Relaxed structures: Im-3m W(100) on P4/mbm YB4(001)

5 cells of W(100) on 1 of YB4(001), with [012] along [100]; the film is strained by +0.5% and +0.5% in the plane and −0.2% along its normal. The learned potential PET-MAD placed the film on the substrate, for up to three pairs of terminations. DFT then relaxed up to 6 Å on each side of the interface, with the rest of the substrate held and the rest of the film rigid, and the same atoms of each slab alone.

The interface (B48W40Y12), relaxed in r2SCAN+rVV10:
100
Lattice="7.0959 0 0 0 7.0959 0 0 0 35.84" pbc="T T F"
Y 2.237 1.313 6.587
Y 5.781 2.237 6.59
Y 1.307 4.857 6.588
Y 4.856 5.792 6.59
B 3.546 3.547 7.061
B 7.094 7.094 7.06
B 5.862 0.274 8.379
B 4.18 0.632 8.389
B 0.276 1.232 8.377
B 3.822 2.313 8.381
B 0.629 2.913 8.388
B 2.311 3.272 8.377
B 4.78 3.823 8.378
B 6.462 4.178 8.386
B 3.271 4.781 8.376
B 6.82 5.86 8.379
B 2.916 6.463 8.387
B 1.233 6.819 8.379
B 3.547 3.548 9.585
B 0.001 7.094 9.585
Y 2.247 1.298 10.379
Y 5.793 2.245 10.38
Y 1.296 4.843 10.378
Y 4.847 5.796 10.38
B 0.001 0 11.194
B 3.548 3.549 11.193
B 5.857 0.269 12.398
B 4.168 0.62 12.383
B 0.274 1.242 12.397
B 3.811 2.305 12.398
B 0.616 2.933 12.389
B 2.295 3.281 12.395
B 4.788 3.822 12.396
B 6.479 4.166 12.365
B 3.268 4.797 12.386
B 6.833 5.848 12.394
B 2.934 6.481 12.383
B 1.251 6.825 12.389
B 3.531 3.573 13.605
B 0.032 7.093 13.605
Y 5.753 2.263 14.34
Y 2.256 1.28 14.357
Y 1.303 4.839 14.373
Y 4.855 5.768 14.361
B 0.057 0.026 15.263
B 3.526 3.57 15.266
B 6.396 4.248 16.03
B 5.758 0.33 16.145
B 4.152 0.598 16.082
B 3.84 2.228 16.332
B 2.934 6.471 16.257
B 0.112 1.349 16.368
B 0.527 3.025 16.402
B 2.315 3.127 16.38
B 6.692 5.907 16.399
B 4.793 3.784 16.452
B 3.245 4.741 16.511
B 1.257 6.979 16.516
B 1.608 3.838 17.752
B 0.228 6.579 17.88
W 5.149 0.293 18.302
W 6.625 4.454 18.266
W 0.922 1.687 18.4
W 3.722 3.194 18.365
W 2.327 5.928 18.392
W 3.022 0.969 19.941
W 5.875 2.356 19.928
W 4.473 5.261 19.947
W 0.171 6.641 20.046
W 1.607 3.816 20.052
W 5.146 0.27 21.536
W 3.745 3.105 21.538
W 6.569 4.51 21.536
W 0.901 1.68 21.558
W 2.333 5.953 21.554
W 3.026 0.975 23.113
W 5.87 2.394 23.107
W 1.613 3.812 23.13
W 4.442 5.228 23.112
W 0.184 6.647 23.123
W 5.156 0.263 24.705
W 0.899 1.682 24.705
W 3.737 3.101 24.705
W 6.575 4.52 24.705
W 2.318 5.939 24.705
W 3.028 0.973 26.241
W 5.866 2.392 26.241
W 1.609 3.811 26.241
W 4.447 5.23 26.241
W 0.19 6.649 26.241
W 5.159 0.264 27.89
W 0.901 1.683 27.89
W 3.74 3.102 27.89
W 6.578 4.521 27.89
W 2.321 5.941 27.89
W 3.034 0.971 29.273
W 5.872 2.39 29.273
W 1.615 3.809 29.273
W 4.453 5.229 29.273
W 0.196 6.648 29.273

The strained slab of Im-3m W(100) alone (W40), relaxed in r2SCAN+rVV10:
40
Lattice="7.0959 0 0 0 7.0959 0 0 0 24" pbc="T T F"
W 5.086 0.391 6.578
W 1.105 1.814 6.635
W 4.173 3.102 6.579
W 6.552 4.71 6.589
W 2.679 5.918 6.597
W 1.789 3.895 8.002
W 0.387 6.747 7.983
W 3.162 1.061 8.058
W 6.107 2.475 8.054
W 4.625 5.316 8.093
W 5.343 0.346 9.653
W 1.085 1.77 9.69
W 3.929 3.189 9.657
W 6.775 4.61 9.667
W 2.492 6.032 9.674
W 3.209 1.052 11.212
W 6.061 2.487 11.211
W 1.798 3.895 11.213
W 4.632 5.317 11.216
W 0.373 6.742 11.211
W 5.343 0.352 12.817
W 1.086 1.771 12.817
W 3.924 3.19 12.817
W 6.763 4.609 12.817
W 2.505 6.028 12.817
W 3.215 1.062 14.353
W 6.053 2.481 14.353
W 1.796 3.9 14.353
W 4.634 5.319 14.353
W 0.377 6.739 14.353
W 5.346 0.353 16.003
W 1.089 1.772 16.003
W 3.927 3.191 16.003
W 6.765 4.61 16.003
W 2.508 6.03 16.003
W 3.221 1.06 17.385
W 6.06 2.479 17.385
W 1.802 3.899 17.385
W 4.64 5.318 17.385
W 0.383 6.737 17.385
